Relaxed structures: I4/mcm Cr5B3(112) on Pm-3m TbMg(100)

3 cells of Cr5B3(112) on 10 of TbMg(100), with [1-10] along [010]; the film is strained by +1.4% and −0.9% in the plane and +0.1% along its normal. The learned potential PET-MAD placed the film on the substrate, for up to three pairs of terminations. DFT then relaxed up to 6 Å on each side of the interface, with the rest of the substrate held and the rest of the film rigid, and the same atoms of each slab alone.

The interface (72 B, 120 Cr, 40 Mg and 40 Tb atoms), relaxed in r2SCAN+rVV10:
272
Lattice="7.577 0 0 0 18.9425 0 0 0 40.32" pbc="T T F"
Mg 1.894 1.894 6.868
Mg 5.682 1.894 6.868
Mg 1.894 5.682 6.868
Mg 5.682 5.682 6.868
Mg 1.894 9.471 6.868
Mg 5.682 9.471 6.868
Mg 1.894 13.259 6.868
Mg 5.682 13.259 6.868
Mg 1.894 17.048 6.868
Mg 5.682 17.048 6.868
Tb 3.786 0 8.822
Tb 7.575 0 8.822
Tb 3.786 3.788 8.822
Tb 7.575 3.788 8.822
Tb 3.786 7.577 8.822
Tb 7.575 7.577 8.822
Tb 3.786 11.365 8.822
Tb 7.575 11.365 8.822
Tb 3.786 15.153 8.822
Tb 7.575 15.153 8.822
Mg 1.896 1.894 10.738
Mg 5.684 1.894 10.738
Mg 1.896 5.682 10.738
Mg 5.684 5.682 10.738
Mg 1.896 9.471 10.738
Mg 5.684 9.471 10.738
Mg 1.896 13.259 10.738
Mg 5.684 13.259 10.738
Mg 1.896 17.048 10.738
Mg 5.684 17.048 10.738
Tb 0 0 12.618
Tb 3.788 0 12.618
Tb 0 3.788 12.618
Tb 3.788 3.788 12.618
Tb 0 7.577 12.618
Tb 3.788 7.577 12.618
Tb 0 11.366 12.618
Tb 3.788 11.366 12.618
Tb 0 15.154 12.618
Tb 3.788 15.154 12.618
Mg 1.894 1.894 14.513
Mg 5.683 1.894 14.513
Mg 1.894 5.683 14.513
Mg 5.683 5.683 14.513
Mg 1.894 9.471 14.513
Mg 5.683 9.471 14.513
Mg 1.894 13.26 14.513
Mg 5.683 13.26 14.513
Mg 1.894 17.048 14.513
Mg 5.683 17.048 14.513
Tb 3.842 7.568 16.272
Tb 7.526 7.569 16.27
Tb 3.85 11.321 16.34
Tb 7.516 11.323 16.34
Tb 3.837 3.843 16.363
Tb 7.53 3.842 16.363
Tb 3.828 15.184 16.529
Tb 7.538 15.185 16.531
Tb 3.825 18.893 16.523
Tb 7.543 18.892 16.523
Mg 1.895 9.301 18.041
Mg 1.896 2.07 18.132
Mg 1.894 5.845 18.059
Mg 1.896 13.062 18.112
Mg 5.684 9.299 18.218
Mg 5.683 2.079 18.272
Mg 5.69 5.826 18.3
Mg 5.682 13.083 18.352
Mg 1.9 17.015 18.574
Mg 5.677 17.02 18.917
Tb 0.127 11.025 20.123
Tb 3.662 11.021 20.126
Tb 0.206 4.13 20.187
Tb 3.602 4.136 20.183
Tb 0.138 0.545 20.375
Tb 3.645 0.559 20.387
Tb 0.261 7.546 20.436
Tb 3.535 7.546 20.437
Tb 0.243 14.505 20.443
Tb 3.545 14.495 20.45
B 4.829 2.579 22.002
B 6.551 2.579 22.004
B 4.832 9.022 22.029
B 6.546 9.022 22.03
Cr 5.69 17.241 22.103
Cr 5.691 4.556 22.23
B 4.863 15.344 22.234
B 6.519 15.346 22.24
B 3.87 5.726 22.299
B 7.51 5.727 22.299
Cr 5.689 10.957 22.258
B 3.865 12.188 22.318
B 7.514 12.187 22.318
Cr 5.689 6.994 22.396
Cr 5.69 13.332 22.404
Cr 5.69 0.629 22.466
B 3.884 18.305 22.459
B 7.497 18.306 22.458
B 1.901 1.969 22.678
B 1.901 8.31 22.687
B 1.9 14.675 22.702
Cr 0.607 3.649 23.008
Cr 3.195 3.648 23.005
Cr 0.618 10.037 22.951
Cr 3.185 10.037 22.953
Cr 0.619 16.367 23
Cr 3.185 16.366 22.999
Cr 1.901 6.136 23.058
Cr 1.901 12.495 23.079
Cr 1.902 18.785 23.179
Cr 0.025 1.374 23.514
Cr 3.778 1.375 23.516
Cr 0.008 7.712 23.493
Cr 3.795 7.712 23.493
Cr 0.024 14.054 23.544
Cr 3.778 14.055 23.544
Cr 5.69 2.931 23.992
Cr 5.69 9.256 24.005
Cr 5.689 15.566 24.128
Cr 4.397 5.358 24.282
Cr 6.983 5.359 24.282
Cr 4.39 11.69 24.283
Cr 6.99 11.689 24.284
B 5.69 7.106 24.445
Cr 4.415 17.987 24.373
Cr 6.965 17.987 24.372
B 5.69 0.799 24.486
B 5.69 13.426 24.458
Cr 1.901 8.482 24.914
Cr 1.901 14.802 24.93
Cr 1.901 2.168 24.969
B 1.014 0.218 25.1
B 2.789 0.217 25.1
B 0.013 3.36 25.09
B 3.789 3.36 25.089
B 1.019 6.526 25.053
B 2.784 6.526 25.053
B 0.022 9.684 25.072
B 3.781 9.684 25.073
B 1.019 12.847 25.072
B 2.783 12.847 25.072
B 0.029 15.998 25.119
B 3.773 15.997 25.119
Cr 1.901 10.886 25.247
Cr 1.902 4.558 25.256
Cr 1.902 17.186 25.272
B 5.69 5.986 25.845
B 5.69 12.297 25.846
B 5.69 18.638 25.896
Cr 4.364 1.391 25.989
Cr 7.016 1.391 25.989
Cr 4.361 7.694 25.96
Cr 7.018 7.695 25.959
Cr 4.37 14.006 25.981
Cr 7.009 14.007 25.981
Cr 5.689 3.821 26.22
Cr 5.689 10.136 26.219
Cr 5.69 16.457 26.253
Cr 0.016 5.353 26.626
Cr 3.787 5.353 26.626
Cr 0.015 11.664 26.63
Cr 3.788 11.664 26.63
Cr 0.015 17.986 26.656
Cr 3.788 17.986 26.656
Cr 1.901 0.561 27.031
Cr 1.901 6.875 27.031
Cr 1.901 13.189 27.031
Cr 0.602 3.016 27.243
Cr 3.2 3.014 27.243
Cr 0.602 9.33 27.243
Cr 3.2 9.329 27.243
Cr 0.602 15.644 27.243
Cr 3.2 15.643 27.243
B 1.903 4.724 27.415
B 1.903 11.039 27.415
B 1.903 17.353 27.415
Cr 5.691 6.129 27.979
Cr 5.691 12.443 27.979
Cr 5.691 18.758 27.979
B 0.005 1.012 28.129
B 3.796 1.012 28.13
B 4.795 4.167 28.129
B 6.584 4.17 28.129
B 0.005 7.326 28.129
B 3.796 7.326 28.13
B 4.795 10.482 28.129
B 6.584 10.484 28.129
B 0.005 13.64 28.129
B 3.796 13.64 28.13
B 4.795 16.796 28.129
B 6.584 16.798 28.129
Cr 5.689 2.208 28.279
Cr 5.689 8.522 28.279
Cr 5.689 14.836 28.279
B 1.901 3.619 28.82
B 1.901 9.933 28.82
B 1.901 16.247 28.82
Cr 0.602 5.337 29
Cr 3.202 5.337 29
Cr 0.602 11.651 29
Cr 3.202 11.651 29
Cr 0.602 17.965 29
Cr 3.202 17.965 29
Cr 1.901 1.475 29.212
Cr 1.901 7.789 29.212
Cr 1.901 14.103 29.212
Cr 0 2.996 29.631
Cr 3.801 2.997 29.633
Cr 0 9.31 29.631
Cr 3.801 9.311 29.633
Cr 0 15.625 29.631
Cr 3.801 15.625 29.633
Cr 5.689 4.553 30.055
Cr 5.689 10.867 30.055
Cr 5.689 17.181 30.055
Cr 4.411 0.654 30.28
Cr 6.966 0.653 30.28
Cr 4.411 6.968 30.28
Cr 6.966 6.967 30.28
Cr 4.411 13.283 30.28
Cr 6.966 13.281 30.28
B 5.689 2.363 30.445
B 5.689 8.677 30.445
B 5.689 14.992 30.445
Cr 1.901 3.781 30.93
Cr 1.901 10.095 30.93
Cr 1.901 16.409 30.93
B 1.003 1.824 31.12
B 2.798 1.824 31.122
B 0.016 4.973 31.108
B 3.786 4.976 31.111
B 1.003 8.138 31.12
B 2.798 8.138 31.122
B 0.016 11.288 31.108
B 3.786 11.29 31.111
B 1.003 14.452 31.12
B 2.798 14.452 31.122
B 0.016 17.602 31.108
B 3.786 17.604 31.111
Cr 1.901 6.2 31.264
Cr 1.901 12.514 31.264
Cr 1.901 18.828 31.264
B 5.689 1.305 32.005
Cr 4.354 3 31.968
Cr 7.026 3 31.968
B 5.689 7.619 32.005
Cr 4.354 9.314 31.968
Cr 7.026 9.314 31.968
B 5.689 13.933 32.005
Cr 4.354 15.628 31.968
Cr 7.026 15.628 31.968
Cr 5.69 5.408 32.185
Cr 5.69 11.722 32.185
Cr 5.69 18.036 32.185
Cr 0.036 0.52 32.583
Cr 3.764 0.518 32.584
Cr 0.036 6.834 32.583
Cr 3.764 6.833 32.584
Cr 0.036 13.148 32.583
Cr 3.764 13.147 32.584
Cr 1.897 2.228 32.951
Cr 1.897 8.542 32.951
Cr 1.897 14.856 32.951
Cr 0.773 4.584 33.086
Cr 3.029 4.589 33.087
Cr 0.773 10.898 33.086
Cr 3.029 10.903 33.087
Cr 0.773 17.212 33.086
Cr 3.029 17.217 33.087
B 1.9 0.089 33.451
B 1.9 6.403 33.451
B 1.9 12.717 33.451

The strained slab of I4/mcm Cr5B3(112) alone (72 B and 120 Cr atoms), relaxed in r2SCAN+rVV10:
192
Lattice="7.577 0 0 0 18.9425 0 0 0 25.6" pbc="T T F"
B 4.844 2.59 7.088
B 6.537 2.59 7.088
B 4.844 8.904 7.088
B 6.537 8.904 7.088
B 4.844 15.218 7.088
B 6.537 15.218 7.088
Cr 5.691 4.509 7.262
B 3.88 5.705 7.341
B 7.502 5.705 7.341
Cr 5.691 10.823 7.262
B 3.88 12.019 7.341
B 7.502 12.019 7.341
Cr 5.691 17.137 7.262
B 3.88 18.333 7.341
B 7.502 18.333 7.341
Cr 5.691 0.618 7.425
Cr 5.691 6.932 7.425
Cr 5.691 13.246 7.425
B 1.902 2.052 7.816
B 1.902 8.366 7.816
B 1.902 14.68 7.816
Cr 0.58 3.71 8.001
Cr 3.224 3.71 8.001
Cr 0.58 10.024 8.001
Cr 3.224 10.024 8.001
Cr 0.58 16.338 8.001
Cr 3.224 16.338 8.001
Cr 1.902 6.099 8.218
Cr 1.902 12.413 8.218
Cr 1.902 18.727 8.218
Cr 0.035 1.346 8.432
Cr 3.769 1.346 8.432
Cr 0.035 7.66 8.432
Cr 3.769 7.66 8.432
Cr 0.035 13.974 8.432
Cr 3.769 13.975 8.432
Cr 5.691 2.945 9.069
Cr 5.691 9.259 9.069
Cr 5.691 15.573 9.069
Cr 4.414 5.364 9.344
Cr 6.968 5.364 9.344
Cr 4.414 11.678 9.344
Cr 6.968 11.678 9.344
Cr 4.414 17.992 9.344
Cr 6.968 17.992 9.344
B 5.691 0.801 9.453
B 5.691 7.116 9.453
B 5.691 13.43 9.453
Cr 1.902 2.202 9.991
Cr 1.902 8.516 9.991
Cr 1.902 14.83 9.991
B 1.008 0.243 10.1
B 2.796 0.243 10.1
B 0.017 3.376 10.129
B 3.787 3.376 10.129
B 1.008 6.557 10.1
B 2.796 6.557 10.1
B 0.017 9.69 10.129
B 3.787 9.69 10.129
B 1.008 12.871 10.1
B 2.796 12.871 10.1
B 0.017 16.004 10.129
B 3.787 16.004 10.129
Cr 1.902 4.578 10.266
Cr 1.902 10.892 10.266
Cr 1.902 17.206 10.266
B 5.691 6.008 10.879
B 5.691 12.323 10.879
B 5.691 18.637 10.879
Cr 4.372 1.396 10.982
Cr 7.009 1.396 10.981
Cr 4.372 7.71 10.982
Cr 7.009 7.71 10.981
Cr 4.372 14.024 10.982
Cr 7.009 14.024 10.981
Cr 5.69 3.828 11.253
Cr 5.69 10.142 11.253
Cr 5.69 16.456 11.253
Cr 0.018 5.356 11.644
Cr 3.787 5.356 11.644
Cr 0.018 11.67 11.644
Cr 3.787 11.67 11.644
Cr 0.018 17.984 11.644
Cr 3.787 17.984 11.644
Cr 1.902 0.569 12.05
Cr 1.902 6.883 12.05
Cr 1.902 13.197 12.05
Cr 0.603 3.023 12.263
Cr 3.2 3.022 12.263
Cr 0.603 9.338 12.263
Cr 3.2 9.336 12.263
Cr 0.603 15.652 12.263
Cr 3.2 15.65 12.263
B 1.904 4.732 12.435
B 1.904 11.046 12.435
B 1.904 17.36 12.435
Cr 5.691 6.137 12.999
Cr 5.691 12.451 12.999
Cr 5.691 18.765 12.999
B 0.006 1.019 13.148
B 3.797 1.019 13.15
B 4.796 4.175 13.149
B 6.585 4.177 13.149
B 0.006 7.333 13.148
B 3.797 7.333 13.15
B 4.796 10.489 13.149
B 6.585 10.492 13.149
B 0.006 13.648 13.148
B 3.797 13.647 13.15
B 4.796 16.803 13.149
B 6.585 16.806 13.149
Cr 5.69 2.215 13.299
Cr 5.69 8.529 13.299
Cr 5.69 14.844 13.299
B 1.902 3.626 13.839
B 1.902 9.941 13.839
B 1.902 16.255 13.839
Cr 0.603 5.344 14.019
Cr 3.202 5.345 14.02
Cr 0.603 11.658 14.019
Cr 3.202 11.659 14.02
Cr 0.603 17.973 14.019
Cr 3.202 17.973 14.02
Cr 1.902 1.482 14.232
Cr 1.902 7.796 14.232
Cr 1.902 14.111 14.232
Cr 0.001 3.004 14.651
Cr 3.802 3.004 14.653
Cr 0.001 9.318 14.651
Cr 3.802 9.318 14.653
Cr 0.001 15.632 14.651
Cr 3.802 15.633 14.653
Cr 5.69 4.56 15.075
Cr 5.69 10.874 15.075
Cr 5.69 17.189 15.075
Cr 4.411 0.662 15.299
Cr 6.967 0.66 15.299
Cr 4.411 6.976 15.299
Cr 6.967 6.974 15.299
Cr 4.411 13.29 15.299
Cr 6.967 13.288 15.299
B 5.69 2.371 15.465
B 5.69 8.685 15.465
B 5.69 14.999 15.465
Cr 1.902 3.788 15.95
Cr 1.902 10.102 15.95
Cr 1.902 16.417 15.95
B 1.004 1.832 16.14
B 2.799 1.831 16.142
B 0.017 4.981 16.128
B 3.786 4.983 16.131
B 1.004 8.146 16.14
B 2.799 8.146 16.142
B 0.017 11.295 16.128
B 3.786 11.297 16.131
B 1.004 14.46 16.14
B 2.799 14.46 16.142
B 0.017 17.609 16.128
B 3.786 17.612 16.131
Cr 1.902 6.207 16.284
Cr 1.902 12.521 16.284
Cr 1.902 18.835 16.284
B 5.689 1.312 17.025
Cr 4.355 3.007 16.987
Cr 7.027 3.007 16.987
B 5.689 7.627 17.025
Cr 4.355 9.321 16.987
Cr 7.027 9.321 16.987
B 5.689 13.941 17.025
Cr 4.355 15.635 16.987
Cr 7.027 15.635 16.987
Cr 5.691 5.415 17.205
Cr 5.691 11.729 17.205
Cr 5.691 18.044 17.205
Cr 0.037 0.527 17.602
Cr 3.765 0.526 17.604
Cr 0.037 6.841 17.602
Cr 3.765 6.84 17.604
Cr 0.037 13.155 17.602
Cr 3.765 13.154 17.604
Cr 1.898 2.235 17.971
Cr 1.898 8.549 17.971
Cr 1.898 14.864 17.971
Cr 0.774 4.591 18.106
Cr 3.03 4.596 18.107
Cr 0.774 10.906 18.106
Cr 3.03 10.911 18.107
Cr 0.774 17.22 18.106
Cr 3.03 17.225 18.107
B 1.9 0.096 18.471
B 1.9 6.41 18.471
B 1.9 12.725 18.471

The interface (72 B, 120 Cr, 40 Mg and 40 Tb atoms), relaxed in r2SCAN+rVV10:
272
Lattice="7.577 0 0 0 18.9425 0 0 0 40.32" pbc="T T F"
Mg 1.894 1.894 6.9
Mg 5.682 1.894 6.9
Mg 1.894 5.682 6.9
Mg 5.682 5.682 6.9
Mg 1.894 9.471 6.9
Mg 5.682 9.471 6.9
Mg 1.894 13.259 6.9
Mg 5.682 13.259 6.9
Mg 1.894 17.048 6.9
Mg 5.682 17.048 6.9
Tb 3.786 0 8.853
Tb 7.575 0 8.853
Tb 3.786 3.788 8.853
Tb 7.575 3.788 8.853
Tb 3.786 7.577 8.853
Tb 7.575 7.577 8.853
Tb 3.786 11.365 8.853
Tb 7.575 11.365 8.853
Tb 3.786 15.153 8.853
Tb 7.575 15.153 8.853
Mg 1.896 1.894 10.769
Mg 5.684 1.894 10.769
Mg 1.896 5.682 10.769
Mg 5.684 5.682 10.769
Mg 1.896 9.471 10.769
Mg 5.684 9.471 10.769
Mg 1.896 13.259 10.769
Mg 5.684 13.259 10.769
Mg 1.896 17.048 10.769
Mg 5.684 17.048 10.769
Tb 0 0 12.65
Tb 3.788 0 12.65
Tb 0 3.788 12.65
Tb 3.788 3.788 12.65
Tb 0 7.577 12.65
Tb 3.788 7.577 12.65
Tb 0 11.366 12.65
Tb 3.788 11.366 12.65
Tb 0 15.154 12.65
Tb 3.788 15.154 12.65
Mg 1.894 1.894 14.544
Mg 5.683 1.894 14.544
Mg 1.894 5.683 14.544
Mg 5.683 5.683 14.544
Mg 1.894 9.471 14.544
Mg 5.683 9.471 14.544
Mg 1.894 13.26 14.544
Mg 5.683 13.26 14.544
Mg 1.894 17.048 14.544
Mg 5.683 17.048 14.544
Tb 0 3.755 16.348
Tb 0.004 11.364 16.331
Tb 0.003 0.049 16.43
Tb 0.012 7.591 16.381
Tb 0.005 15.127 16.383
Tb 3.781 0.024 16.509
Tb 3.785 7.576 16.455
Tb 3.784 11.379 16.49
Tb 3.781 15.15 16.484
Tb 3.781 3.754 16.554
Mg 1.631 5.646 18.334
Mg 5.942 5.663 18.308
Mg 5.875 9.521 18.314
Mg 1.654 17.032 18.346
Mg 5.887 17.032 18.314
Mg 1.709 9.552 18.367
Mg 1.664 13.15 18.38
Mg 5.917 13.176 18.352
Mg 1.595 1.984 18.588
Mg 5.967 1.963 18.552
Tb 3.779 7.554 19.89
Tb 3.755 15.109 19.911
Tb 3.782 0.012 19.965
Tb 3.826 3.876 20.067
Tb 3.904 11.317 20.119
Tb 7.508 7.725 20.552
Tb 7.5 15.063 20.705
Tb 7.522 18.689 20.897
Tb 7.556 4.075 21.044
Tb 0.022 11.192 21.029
B 3.692 13.353 22.047
B 3.69 0.747 22.218
B 3.68 7.062 22.212
Cr 4.952 2.398 22.344
Cr 2.491 2.435 22.351
Cr 2.501 8.844 22.365
Cr 4.913 8.816 22.355
Cr 2.473 15.113 22.402
Cr 4.921 15.097 22.414
Cr 3.653 4.918 22.535
Cr 3.69 17.45 22.493
Cr 3.642 11.181 22.599
Cr 1.792 6.545 22.789
Cr 5.579 6.525 22.759
Cr 5.578 12.835 22.789
Cr 1.811 12.861 22.812
Cr 1.834 0.247 22.927
Cr 5.553 0.228 22.92
Cr 7.488 1.685 23.296
Cr 7.481 7.991 23.324
B 7.476 5.758 23.382
Cr 7.478 14.219 23.357
Cr 6.142 4.075 23.546
Cr 6.158 10.39 23.522
B 7.481 12.078 23.512
Cr 1.197 16.725 23.493
Cr 6.191 16.722 23.489
B 7.482 18.446 23.499
Cr 1.238 4.078 23.567
Cr 1.211 10.38 23.556
Cr 3.688 13.512 24.248
Cr 3.694 0.875 24.323
B 4.591 5.286 24.345
Cr 3.694 7.227 24.287
B 1.817 2.093 24.387
B 5.571 2.092 24.387
B 2.788 5.292 24.357
B 1.817 8.393 24.391
B 5.562 8.402 24.389
B 2.768 11.598 24.381
B 4.604 11.595 24.366
B 1.798 14.717 24.395
B 5.581 14.716 24.399
B 2.789 17.874 24.362
B 4.594 17.872 24.363
Cr 3.692 3.299 24.58
Cr 3.689 9.61 24.603
Cr 3.691 15.919 24.574
B 7.474 4.718 25.047
B 7.472 11.021 25.068
B 7.48 17.336 25.052
Cr 1.187 0.095 25.248
Cr 6.196 0.094 25.246
Cr 1.181 6.412 25.227
Cr 6.192 6.412 25.22
Cr 1.181 12.72 25.25
Cr 6.189 12.719 25.241
Cr 7.479 2.543 25.466
Cr 7.474 8.851 25.468
Cr 7.478 15.168 25.477
Cr 1.793 4.105 25.885
Cr 5.586 4.104 25.881
Cr 1.796 10.397 25.884
Cr 5.58 10.395 25.878
Cr 1.796 16.711 25.872
Cr 5.586 16.711 25.872
Cr 3.693 5.602 26.286
Cr 3.691 11.919 26.291
Cr 3.691 18.219 26.288
Cr 2.39 1.739 26.516
Cr 4.99 1.738 26.516
Cr 2.39 8.049 26.512
Cr 4.989 8.049 26.513
Cr 2.39 14.362 26.507
Cr 4.989 14.36 26.508
B 3.69 3.456 26.689
B 3.69 9.769 26.701
B 3.691 16.078 26.692
Cr 7.478 4.855 27.244
Cr 7.478 17.479 27.248
Cr 7.477 11.168 27.254
B 0.796 2.892 27.393
B 6.583 2.89 27.393
B 1.794 6.048 27.393
B 5.584 6.048 27.394
B 0.796 9.207 27.393
B 6.583 9.204 27.393
B 1.794 12.363 27.393
B 5.584 12.363 27.394
B 0.796 15.521 27.393
B 6.583 15.518 27.393
B 1.794 18.677 27.393
B 5.584 18.677 27.394
Cr 7.477 0.93 27.543
Cr 7.477 7.245 27.543
Cr 7.477 13.559 27.543
B 3.689 2.332 28.107
B 3.689 8.646 28.107
B 3.689 14.96 28.107
Cr 2.393 4.045 28.278
Cr 4.988 4.046 28.278
Cr 2.393 10.359 28.278
Cr 4.988 10.36 28.278
Cr 2.393 16.673 28.278
Cr 4.988 16.674 28.278
Cr 3.688 0.183 28.491
Cr 3.688 6.497 28.491
Cr 3.688 12.812 28.491
Cr 1.803 1.707 28.881
Cr 5.576 1.708 28.882
Cr 1.803 8.021 28.881
Cr 5.576 8.022 28.882
Cr 1.803 14.335 28.881
Cr 5.576 14.336 28.882
Cr 7.478 3.258 29.294
Cr 7.478 9.573 29.294
Cr 7.478 15.887 29.294
Cr 1.224 5.681 29.542
Cr 6.155 5.683 29.544
Cr 1.224 11.995 29.542
Cr 6.155 11.997 29.544
Cr 1.224 18.309 29.542
Cr 6.155 18.311 29.544
B 7.478 1.069 29.651
B 7.478 7.384 29.651
B 7.478 13.698 29.651
Cr 3.689 2.52 30.264
Cr 3.689 8.834 30.264
Cr 3.689 15.149 30.264
B 2.796 0.533 30.433
B 4.582 0.533 30.434
B 1.807 3.712 30.414
B 5.572 3.712 30.413
B 2.796 6.847 30.433
B 4.582 6.847 30.434
B 1.807 10.027 30.414
B 5.572 10.027 30.413
B 2.796 13.161 30.433
B 4.582 13.161 30.434
B 1.807 16.341 30.414
B 5.572 16.341 30.413
Cr 3.69 4.885 30.539
Cr 3.69 11.199 30.539
Cr 3.69 17.513 30.539
B 7.479 6.284 31.081
B 7.479 12.598 31.081
B 7.479 18.912 31.081
Cr 1.177 1.738 31.178
Cr 6.201 1.74 31.179
Cr 1.177 8.053 31.178
Cr 6.201 8.054 31.179
Cr 1.177 14.367 31.178
Cr 6.201 14.368 31.179
Cr 7.477 4.145 31.433
Cr 7.477 10.46 31.433
Cr 7.477 16.774 31.433
Cr 1.826 5.729 32.09
Cr 5.553 5.729 32.092
Cr 1.826 12.043 32.09
Cr 5.553 12.043 32.092
Cr 1.826 18.357 32.09
Cr 5.553 18.357 32.092
Cr 3.691 1.001 32.338
Cr 3.691 7.315 32.338
Cr 3.691 13.629 32.338
Cr 2.365 3.371 32.555
Cr 5.016 3.37 32.555
Cr 2.365 9.685 32.555
Cr 5.016 9.684 32.555
Cr 2.365 15.999 32.555
Cr 5.016 15.999 32.555
B 3.689 5.022 32.69
B 3.689 11.336 32.69
B 3.689 17.65 32.69
Cr 7.479 0.154 33.133
Cr 7.479 6.468 33.133
Cr 7.479 12.782 33.133
B 1.7 1.367 33.174
B 5.682 1.367 33.175
B 1.7 7.682 33.174
B 5.682 7.681 33.175
B 1.7 13.996 33.174
B 5.682 13.995 33.175
Cr 7.48 2.564 33.302
Cr 7.48 8.878 33.302
Cr 7.48 15.192 33.302
B 0.74 4.479 33.415
B 6.643 4.479 33.414
B 0.74 10.793 33.415
B 6.643 10.793 33.414
B 0.74 17.107 33.415
B 6.643 17.108 33.414

The strained slab of I4/mcm Cr5B3(112) alone (72 B and 120 Cr atoms), relaxed in r2SCAN+rVV10:
192
Lattice="7.577 0 0 0 18.9425 0 0 0 25.6" pbc="T T F"
B 3.689 0.703 7.092
B 3.689 7.017 7.092
B 3.689 13.332 7.092
Cr 2.55 2.513 7.486
Cr 4.828 2.513 7.486
Cr 2.55 8.827 7.486
Cr 4.828 8.827 7.486
Cr 2.55 15.141 7.486
Cr 4.828 15.141 7.486
Cr 3.689 4.855 7.583
Cr 3.688 11.169 7.583
Cr 3.688 17.483 7.583
Cr 1.817 0.226 7.966
Cr 5.561 0.226 7.966
Cr 1.817 6.54 7.966
Cr 5.561 6.54 7.966
Cr 1.817 12.854 7.966
Cr 5.561 12.854 7.966
Cr 7.477 1.663 8.388
Cr 7.477 7.977 8.388
Cr 7.477 14.291 8.388
B 7.477 5.78 8.498
B 7.477 12.094 8.498
B 7.477 18.408 8.498
Cr 1.22 4.088 8.608
Cr 6.158 4.088 8.608
Cr 1.22 10.402 8.608
Cr 6.158 10.402 8.608
Cr 1.22 16.716 8.608
Cr 6.158 16.716 8.608
Cr 3.689 0.898 9.313
Cr 3.689 7.212 9.313
Cr 3.689 13.526 9.313
B 2.79 5.271 9.415
B 4.587 5.271 9.415
B 2.79 11.585 9.415
B 4.587 11.585 9.415
B 2.79 17.9 9.415
B 4.587 17.899 9.415
B 1.803 2.103 9.451
B 5.574 2.103 9.451
B 1.803 8.418 9.451
B 5.574 8.417 9.451
B 1.803 14.732 9.451
B 5.574 14.732 9.451
Cr 3.689 3.308 9.618
Cr 3.689 9.622 9.618
Cr 3.689 15.936 9.618
B 7.477 4.718 10.123
B 7.477 11.032 10.123
B 7.477 17.346 10.123
Cr 1.184 0.108 10.291
Cr 6.193 0.108 10.291
Cr 1.184 6.423 10.291
Cr 6.193 6.423 10.291
Cr 1.184 12.737 10.291
Cr 6.193 12.737 10.291
Cr 7.477 2.546 10.533
Cr 7.477 8.86 10.533
Cr 7.477 15.174 10.533
Cr 1.795 4.113 10.957
Cr 5.582 4.113 10.957
Cr 1.795 10.428 10.957
Cr 5.582 10.427 10.957
Cr 1.795 16.742 10.957
Cr 5.582 16.741 10.957
Cr 3.689 5.617 11.348
Cr 3.689 11.931 11.348
Cr 3.689 18.245 11.348
Cr 2.389 1.749 11.569
Cr 4.988 1.749 11.569
Cr 2.389 8.063 11.569
Cr 4.988 8.063 11.569
Cr 2.389 14.378 11.569
Cr 4.988 14.377 11.569
B 3.689 3.462 11.748
B 3.689 9.777 11.748
B 3.689 16.091 11.748
Cr 7.477 4.862 12.308
Cr 7.477 11.176 12.308
Cr 7.477 17.49 12.308
B 0.795 2.906 12.453
B 6.583 2.903 12.453
B 1.793 6.062 12.453
B 5.583 6.061 12.454
B 0.795 9.22 12.453
B 6.583 9.217 12.453
B 1.793 12.376 12.453
B 5.583 12.376 12.454
B 0.795 15.534 12.453
B 6.583 15.531 12.453
B 1.793 18.69 12.453
B 5.583 18.69 12.454
Cr 7.477 0.944 12.603
Cr 7.477 7.258 12.603
Cr 7.477 13.572 12.603
B 3.689 2.345 13.166
B 3.689 8.659 13.166
B 3.689 14.974 13.166
Cr 2.393 4.058 13.338
Cr 4.987 4.059 13.338
Cr 2.393 10.372 13.338
Cr 4.987 10.373 13.338
Cr 2.393 16.686 13.338
Cr 4.987 16.687 13.338
Cr 3.688 0.197 13.551
Cr 3.688 6.511 13.551
Cr 3.688 12.825 13.551
Cr 1.802 1.72 13.941
Cr 5.575 1.721 13.942
Cr 1.802 8.034 13.941
Cr 5.575 8.035 13.942
Cr 1.802 14.348 13.941
Cr 5.575 14.349 13.942
Cr 7.478 3.272 14.354
Cr 7.478 9.586 14.354
Cr 7.478 15.9 14.354
Cr 1.223 5.694 14.602
Cr 6.154 5.696 14.604
Cr 1.223 12.008 14.602
Cr 6.154 12.01 14.604
Cr 1.223 18.323 14.602
Cr 6.154 18.324 14.604
B 7.477 1.083 14.711
B 7.477 7.397 14.711
B 7.477 13.711 14.711
Cr 3.688 2.533 15.324
Cr 3.688 8.848 15.324
Cr 3.688 15.162 15.324
B 2.795 0.546 15.493
B 4.582 0.546 15.494
B 1.806 3.726 15.474
B 5.572 3.725 15.473
B 2.795 6.86 15.493
B 4.582 6.86 15.494
B 1.806 10.04 15.474
B 5.572 10.04 15.473
B 2.795 13.175 15.493
B 4.582 13.174 15.494
B 1.806 16.354 15.474
B 5.572 16.354 15.473
Cr 3.689 4.898 15.599
Cr 3.689 11.212 15.599
Cr 3.689 17.526 15.599
B 7.478 6.297 16.141
B 7.478 12.611 16.141
B 7.478 18.925 16.141
Cr 1.177 1.752 16.238
Cr 6.2 1.753 16.239
Cr 1.177 8.066 16.238
Cr 6.2 8.067 16.239
Cr 1.177 14.38 16.238
Cr 6.2 14.381 16.239
Cr 7.477 4.159 16.493
Cr 7.477 10.473 16.493
Cr 7.477 16.787 16.493
Cr 1.825 5.742 17.15
Cr 1.825 12.056 17.15
Cr 1.825 18.37 17.15
Cr 5.553 5.742 17.152
Cr 5.553 12.056 17.152
Cr 5.553 18.37 17.152
Cr 3.69 1.014 17.398
Cr 3.69 7.328 17.398
Cr 3.69 13.642 17.398
Cr 2.365 3.384 17.615
Cr 5.015 3.384 17.615
Cr 2.365 9.698 17.615
Cr 5.015 9.698 17.615
Cr 2.365 16.012 17.615
Cr 5.015 16.012 17.615
B 3.688 5.035 17.75
B 3.688 11.349 17.75
B 3.688 17.663 17.75
Cr 7.478 0.167 18.193
B 1.699 1.381 18.234
B 5.681 1.38 18.235
Cr 7.478 6.481 18.193
B 1.699 7.695 18.234
B 5.681 7.694 18.235
Cr 7.478 12.796 18.193
B 1.699 14.009 18.234
B 5.681 14.009 18.235
Cr 7.479 2.577 18.362
Cr 7.479 8.891 18.362
Cr 7.479 15.205 18.362
B 0.739 4.492 18.475
B 6.642 4.492 18.474
B 0.739 10.806 18.475
B 6.642 10.806 18.474
B 0.739 17.12 18.475
B 6.642 17.121 18.474
